Relaxed surfaces of LaLuO3 (Ibca)

Miller indices refer to the conventional cell with roughly a = 10.8 Å, b = 10.9 Å, c = 10.9 Å. A slab's termination, or an adsorbate's site, needn't be the most stable one. Unless it was free, the lattice is the bulk crystal's, which may come from another functional.

A (111) slab (32 La, 32 Lu and 96 O atoms), relaxed in r2SCAN:
160
Lattice="15.3332 0 0 7.6414 13.3395 0 0 0 27.34" pbc="T T F"
O 13.482 12.105 7.934
O 17.239 12.183 8.023
O 7.638 2.336 8.071
O 3.808 2.164 8.279
O 15.604 9.122 8.293
O 9.636 12.284 8.416
O 15.567 2.493 8.501
O 11.393 2.637 8.47
O 13.434 5.316 8.541
O 17.146 5.542 8.493
O 18.921 9.034 8.546
La 7.69 0.04 8.615
O 9.762 5.298 8.658
La 15.214 6.874 8.717
La 11.261 0.27 8.788
O 9.657 8.262 8.845
La 0.132 0.149 8.919
Lu 13.456 3.169 8.912
Lu 2.217 3.464 8.91
La 11.528 6.709 8.87
Lu 13.791 10.244 8.948
La 11.699 13.212 8.933
Lu 5.772 2.987 9.007
La 19.07 6.809 9.039
Lu 9.339 3.234 9.134
La 7.943 6.637 9.148
Lu 17.254 10.316 9.086
Lu 9.577 10.315 9.335
Lu 20.767 9.865 9.462
O 7.356 10.915 9.451
O 5.896 7.713 9.611
O 13.375 0.939 9.731
O 4.236 4.517 9.704
O 13.304 8.173 9.732
O 7.241 4.448 9.823
O 11.721 10.78 9.811
O 19.408 11.507 9.83
O 15.24 11.305 10.007
O 9.514 1.036 10.068
O 5.895 1.207 10.124
O 1.864 3.238 11.02
O 13.526 3.455 10.998
O 15.489 6.729 11.039
O 0.404 0.204 11.237
O 11.33 6.609 11.226
O 9.687 3.536 11.32
O 17.396 9.734 11.338
O 3.496 0.081 11.418
O 18.98 7.076 11.407
O 7.983 6.962 11.52
O 9.419 9.994 11.492
O 5.647 9.737 11.604
Lu 13.689 1.32 11.872
Lu 13.434 7.65 11.859
La 15.381 4.535 12.021
La 3.684 4.64 11.984
Lu 5.795 7.559 11.958
La 7.455 11.333 11.967
La 11.667 4.391 12.136
La 7.698 4.494 12.105
Lu 9.893 7.959 12.122
La 11.504 11.213 12.149
La 19.126 11.276 12.131
Lu 1.991 1.394 12.245
Lu 9.58 1.428 12.217
Lu 5.541 0.989 12.262
Lu 16.992 7.766 12.263
La 15.55 11.13 12.273
O 7.469 2.099 12.589
O 11.734 1.978 12.72
O 13.524 12.218 12.746
O 17.326 12.641 12.697
O 4.003 2.456 12.826
O 14.988 8.83 12.838
O 5.675 5.481 12.927
O 11.862 8.878 12.851
O 21.022 12.706 12.933
O 15.227 2.354 13.068
O 13.534 5.802 13.124
O 17.148 5.548 13.23
O 5.903 7.973 14.11
O 9.516 7.719 14.216
O 7.823 11.167 14.272
O 2.028 0.815 14.407
O 17.375 8.04 14.413
O 11.188 4.643 14.489
O 8.062 4.691 14.502
O 19.047 11.065 14.514
O 5.724 0.88 14.643
O 9.526 1.303 14.594
O 11.316 11.543 14.62
O 15.581 11.422 14.751
La 7.501 2.391 15.067
Lu 6.058 5.755 15.077
Lu 13.47 12.093 15.123
Lu 21.059 12.127 15.095
Lu 17.509 12.532 15.078
La 3.924 2.245 15.209
La 11.546 2.308 15.191
Lu 13.157 5.562 15.218
La 15.352 9.027 15.235
La 11.383 9.13 15.204
La 7.669 8.986 15.319
La 15.595 2.188 15.373
Lu 17.255 5.962 15.382
La 19.366 8.881 15.356
Lu 9.616 5.871 15.481
Lu 9.361 12.201 15.468
O 17.403 3.784 15.736
O 13.631 3.528 15.848
O 15.067 6.559 15.82
O 11.912 0.101 15.922
O 4.07 6.445 15.933
O 5.654 3.787 16.002
O 13.363 9.985 16.02
O 11.72 6.912 16.114
O 22.646 13.317 16.103
O 7.561 6.792 16.301
O 9.524 10.066 16.342
O 21.186 10.283 16.32
O 17.155 12.314 17.216
O 7.81 2.216 17.333
O 13.537 12.486 17.272
O 3.642 2.014 17.51
O 11.329 2.741 17.529
O 15.809 9.073 17.517
O 9.746 5.348 17.608
O 18.814 9.004 17.636
O 9.675 12.582 17.609
O 17.154 5.808 17.729
O 15.694 2.606 17.889
Lu 2.283 3.656 17.878
Lu 13.473 3.206 18.005
La 15.107 6.884 18.192
Lu 13.711 10.287 18.206
Lu 5.796 3.205 18.254
La 3.98 6.712 18.301
Lu 17.278 10.534 18.333
La 15.277 0.033 18.421
La 11.352 0.309 18.407
Lu 9.259 3.277 18.392
Lu 20.833 10.057 18.43
Lu 9.594 10.352 18.427
O 13.393 5.259 18.495
La 11.522 6.812 18.47
La 7.836 6.647 18.623
La 11.789 13.251 18.552
La 7.719 0.141 18.725
O 13.288 8.223 18.682
O 4.129 4.487 18.794
O 5.905 7.979 18.847
O 9.616 8.205 18.799
O 7.483 11.028 18.839
O 13.414 1.237 18.924
O 11.657 10.884 18.87
O 7.446 4.399 19.047
O 19.242 11.357 19.06
O 5.811 1.338 19.317
O 15.412 11.185 19.269
O 9.568 1.416 19.406
